Relaxed structures: Fm-3m Pt(100) on P63/mmc WB2(10-13)

13 cells of Pt(100) on 2 of WB2(10-13), with [013] along [1-210]; the film is strained by −0.9% and −3.7% in the plane and +3.5% along its normal. The learned potential PET-MAD placed the film on the substrate, for up to three pairs of terminations. DFT then relaxed up to 6 Å on each side of the interface, with the rest of the substrate held and the rest of the film rigid, and the same atoms of each slab alone.

The interface (80 B, 78 Pt and 40 W atoms), relaxed in r2SCAN+rVV10:
198
Lattice="-6.0117 0 0 -1.5029 -15.97 0 0 0 35.84" pbc="T T F"
B -6.011 -10.672 6.783
B -3.005 -10.672 6.783
W -4.506 -12.378 7.028
W -1.5 -12.378 7.028
B -6.011 -14.078 7.113
B -3.005 -14.078 7.113
B -4.508 -10.052 7.199
B -1.503 -10.052 7.199
B -4.509 -2.518 7.187
B -1.503 -2.518 7.187
W -6.012 -4.175 7.386
W -3.006 -4.175 7.386
B -6.012 -1.886 7.54
B -3.006 -1.886 7.54
W -6.012 -8.419 7.741
W -3.006 -8.419 7.741
B -4.509 -14.46 7.81
B -1.503 -14.46 7.81
W -4.507 -0.215 8.031
W -1.501 -0.215 8.031
B -6.014 -6.2 8.318
B -3.009 -6.2 8.318
B -4.51 -5.24 8.741
B -1.504 -5.24 8.741
W -6.011 -11.189 9.132
W -3.005 -11.189 9.132
B -4.509 -9.406 9.056
B -1.503 -9.406 9.056
B -4.51 -12.953 9.191
B -1.504 -12.953 9.191
W -4.509 -3.011 9.502
W -1.503 -3.011 9.502
B -6.012 -1.241 9.45
B -3.006 -1.241 9.45
B -6.011 -8.982 9.874
B -3.006 -8.982 9.874
W -4.509 -7.144 9.871
W -1.503 -7.144 9.871
W -4.509 -14.937 10.235
W -1.503 -14.937 10.235
B -6.013 -13.144 10.217
B -3.007 -13.144 10.217
B -4.509 -0.791 10.219
B -1.503 -0.791 10.219
B -4.509 -4.944 10.596
B -1.503 -4.944 10.596
B -6.013 -3.952 11.012
B -3.007 -3.952 11.012
B -6.011 -11.728 11.405
B -3.006 -11.728 11.405
W -4.508 -9.94 11.399
W -1.502 -9.94 11.399
B -6.012 -8.13 11.378
B -3.006 -8.13 11.378
B -6.012 -15.902 11.75
B -3.006 -15.902 11.75
W -6.012 -1.746 11.772
W -3.006 -1.746 11.772
B -4.509 -7.705 12.128
B -1.503 -7.705 12.128
W -6.012 -5.891 12.106
W -3.006 -5.891 12.106
B -4.51 -15.478 12.495
B -1.499 -15.481 12.501
W -6.013 -13.657 12.479
W -2.999 -13.646 12.489
B -4.506 -11.863 12.488
B -1.503 -11.864 12.486
B -6.008 -3.684 12.861
B -3.009 -3.679 12.858
B -4.51 -2.697 13.313
B -1.501 -2.707 13.276
B -4.5 -10.457 13.673
B -1.504 -10.455 13.678
W -6.009 -8.654 13.666
W -3.013 -8.646 13.692
B -4.5 -6.841 13.673
B -1.507 -6.846 13.676
B -4.506 -14.616 13.99
B -1.5 -14.616 14.001
W -1.499 -0.476 14.024
W -4.505 -0.471 14.064
B -6.007 -6.411 14.428
B -3.003 -6.398 14.45
W -4.508 -4.625 14.413
W -1.501 -4.619 14.387
W -4.489 -12.395 14.74
W -1.498 -12.398 14.73
B -6.006 -10.601 14.713
B -3.001 -10.596 14.741
B -6.013 -14.183 14.777
B -3.008 -14.188 14.796
B -1.496 -2.434 15.076
B -4.511 -2.433 15.17
B -6.015 -1.471 15.537
B -2.992 -1.486 15.587
B -6.004 -9.202 15.941
W -4.53 -7.388 15.937
W -1.482 -7.404 15.912
B -3.024 -9.177 15.957
B -5.991 -5.609 16.044
W -4.476 -15.138 16.21
B -2.994 -5.692 16.17
W -1.514 -15.131 16.276
B -5.974 -13.322 16.29
B -2.951 -13.339 16.359
W -2.965 -3.459 16.537
W -6.071 -3.408 16.682
B -4.507 -5.2 16.838
B -1.47 -5.216 16.788
W -5.929 -11.148 16.914
B -1.5 -9.401 16.869
W -2.972 -11.119 17.017
B -4.535 -9.375 16.965
B -4.41 -12.949 17.167
B -1.465 -12.858 17.176
B -0.369 -1.156 17.22
B -2.415 -1.417 17.323
B -1.587 -0.03 17.622
B -5.036 -0.085 18.072
Pt -5.939 -13.93 18.439
Pt -3.193 -6.715 18.376
Pt -5.697 -7.721 18.553
Pt -0.893 -5.34 18.817
Pt -4.401 -4.289 18.754
Pt -2.048 -9.053 18.854
Pt -2.062 -2.916 18.948
Pt -4.604 -10.153 18.99
Pt -5.578 -1.882 19.009
Pt -3.233 -0.37 19.037
Pt -1.191 -11.6 19.114
Pt -2.19 -15.107 19.23
Pt -3.629 -12.75 19.186
Pt -1.531 -7.178 20.769
Pt -3.958 -8.33 20.901
Pt -5.123 -5.987 20.878
Pt -2.725 -4.789 20.947
Pt -6.378 -9.594 21.013
Pt -6.29 -3.574 21.013
Pt -6.476 -15.848 21.145
Pt -4.134 -14.552 21.126
Pt -5.327 -12.072 21.114
Pt -2.857 -10.801 21.106
Pt -3.84 -2.353 21.057
Pt -1.43 -1.092 21.1
Pt -1.68 -13.334 21.169
Pt -2.179 -8.972 23.023
Pt -5.773 -7.762 22.996
Pt -3.34 -6.584 22.982
Pt -0.934 -5.386 23.009
Pt -4.513 -4.18 23.037
Pt -2.308 -15.194 23.106
Pt -5.898 -13.948 23.105
Pt -3.484 -12.684 23.105
Pt -7.052 -11.445 23.096
Pt -4.623 -10.192 23.075
Pt -2.075 -2.942 23.071
Pt -5.65 -1.718 23.084
Pt -3.22 -0.464 23.101
Pt -6.529 -15.791 25.088
Pt -4.101 -14.563 25.088
Pt -1.673 -13.335 25.088
Pt -5.257 -12.106 25.088
Pt -2.829 -10.877 25.088
Pt -6.413 -9.649 25.088
Pt -3.985 -8.421 25.088
Pt -1.558 -7.192 25.088
Pt -5.141 -5.964 25.088
Pt -2.714 -4.735 25.088
Pt -6.298 -3.507 25.088
Pt -3.87 -2.278 25.088
Pt -1.442 -1.05 25.088
Pt -2.31 -15.18 27.118
Pt -5.894 -13.952 27.118
Pt -3.466 -12.723 27.118
Pt -7.05 -11.495 27.118
Pt -4.622 -10.266 27.118
Pt -2.194 -9.038 27.118
Pt -5.778 -7.809 27.118
Pt -3.35 -6.581 27.118
Pt -0.923 -5.353 27.118
Pt -4.507 -4.124 27.118
Pt -2.079 -2.896 27.118
Pt -5.663 -1.667 27.118
Pt -3.235 -0.439 27.118
Pt -6.531 -15.795 29.099
Pt -4.104 -14.566 29.099
Pt -1.676 -13.338 29.099
Pt -5.26 -12.11 29.099
Pt -2.832 -10.881 29.099
Pt -6.416 -9.653 29.099
Pt -3.988 -8.424 29.099
Pt -1.56 -7.196 29.099
Pt -5.144 -5.967 29.099
Pt -2.716 -4.739 29.099
Pt -6.3 -3.51 29.099
Pt -3.872 -2.282 29.099
Pt -1.445 -1.053 29.099

The slab of P63/mmc WB2(10-13) alone (80 B and 40 W atoms), relaxed in r2SCAN+rVV10:
120
Lattice="-6.0117 0 0 -1.5029 -15.97 0 0 0 24" pbc="T T F"
B -6.011 -10.672 6.694
B -3.005 -10.672 6.694
W -4.506 -12.378 6.938
W -1.5 -12.378 6.938
B -6.011 -14.078 7.024
B -3.005 -14.078 7.024
B -4.508 -10.052 7.11
B -1.503 -10.052 7.11
B -4.509 -2.518 7.097
B -1.503 -2.518 7.097
W -6.012 -4.175 7.297
W -3.006 -4.175 7.297
B -6.012 -1.886 7.45
B -3.006 -1.886 7.45
B -4.509 -14.46 7.721
B -1.503 -14.46 7.721
W -6.012 -8.419 7.651
W -3.006 -8.419 7.651
W -4.507 -0.215 7.941
W -1.501 -0.215 7.941
B -6.014 -6.2 8.229
B -3.009 -6.2 8.229
B -4.51 -5.24 8.651
B -1.504 -5.24 8.651
W -6.011 -11.189 9.042
W -3.005 -11.189 9.042
B -4.509 -9.406 8.967
B -1.503 -9.406 8.967
B -4.51 -12.953 9.102
B -1.504 -12.953 9.102
W -4.509 -3.011 9.413
W -1.503 -3.011 9.413
B -6.012 -1.241 9.361
B -3.006 -1.241 9.361
B -6.011 -8.982 9.784
B -3.006 -8.982 9.784
W -4.509 -7.144 9.782
W -1.503 -7.144 9.782
W -4.509 -14.937 10.146
W -1.503 -14.937 10.146
B -6.013 -13.144 10.128
B -3.007 -13.144 10.128
B -4.509 -0.791 10.129
B -1.503 -0.791 10.129
B -4.509 -4.944 10.506
B -1.503 -4.944 10.506
B -6.013 -3.952 10.923
B -3.007 -3.952 10.923
B -6.011 -11.728 11.316
B -3.006 -11.728 11.316
W -4.508 -9.94 11.309
W -1.502 -9.94 11.309
B -6.012 -8.13 11.289
B -3.006 -8.13 11.289
B -6.012 -15.902 11.66
B -3.006 -15.902 11.66
W -6.012 -1.746 11.682
W -3.006 -1.746 11.682
B -4.509 -7.705 12.039
B -1.503 -7.705 12.039
W -6.012 -5.891 12.017
W -3.006 -5.891 12.017
B -4.508 -15.462 12.414
B -1.503 -15.462 12.414
W -6.012 -13.647 12.406
W -3.006 -13.647 12.406
B -4.508 -11.863 12.399
B -1.503 -11.863 12.399
B -6.012 -3.675 12.768
B -3.006 -3.675 12.768
B -4.509 -2.697 13.19
B -1.503 -2.697 13.19
B -4.508 -10.46 13.591
B -1.502 -10.46 13.591
W -6.011 -8.668 13.567
W -3.005 -8.668 13.567
B -4.509 -6.849 13.595
B -1.503 -6.849 13.595
B -4.509 -14.618 13.941
B -1.503 -14.618 13.941
W -4.508 -0.469 13.938
W -1.502 -0.469 13.938
B -6.012 -6.382 14.344
B -3.006 -6.382 14.344
W -4.51 -4.626 14.298
W -1.504 -4.626 14.298
B -6.011 -14.164 14.735
B -3.006 -14.164 14.735
W -4.508 -12.419 14.655
W -1.502 -12.419 14.655
B -6.011 -10.6 14.661
B -3.005 -10.6 14.661
B -4.508 -2.44 15.008
B -1.502 -2.44 15.008
B -6.01 -1.486 15.412
B -3.005 -1.486 15.412
W -4.508 -7.373 15.771
W -1.502 -7.373 15.771
B -6.012 -9.123 15.955
B -3.006 -9.123 15.955
W -4.509 -15.17 16.208
W -1.504 -15.17 16.208
B -6.01 -5.768 16.35
B -3.005 -5.768 16.35
W -6.009 -3.434 16.443
W -3.003 -3.434 16.443
B -6.013 -13.428 16.477
B -3.007 -13.428 16.477
B -4.507 -5.125 16.649
B -1.502 -5.125 16.649
W -6.013 -11.159 16.809
W -3.008 -11.159 16.809
B -4.509 -9.442 16.78
B -1.503 -9.442 16.78
B -4.509 -12.868 17.022
B -1.504 -12.868 17.022
B -6.015 -1.215 17.219
B -3.009 -1.215 17.219
B -4.512 -0.562 17.275
B -1.506 -0.562 17.275
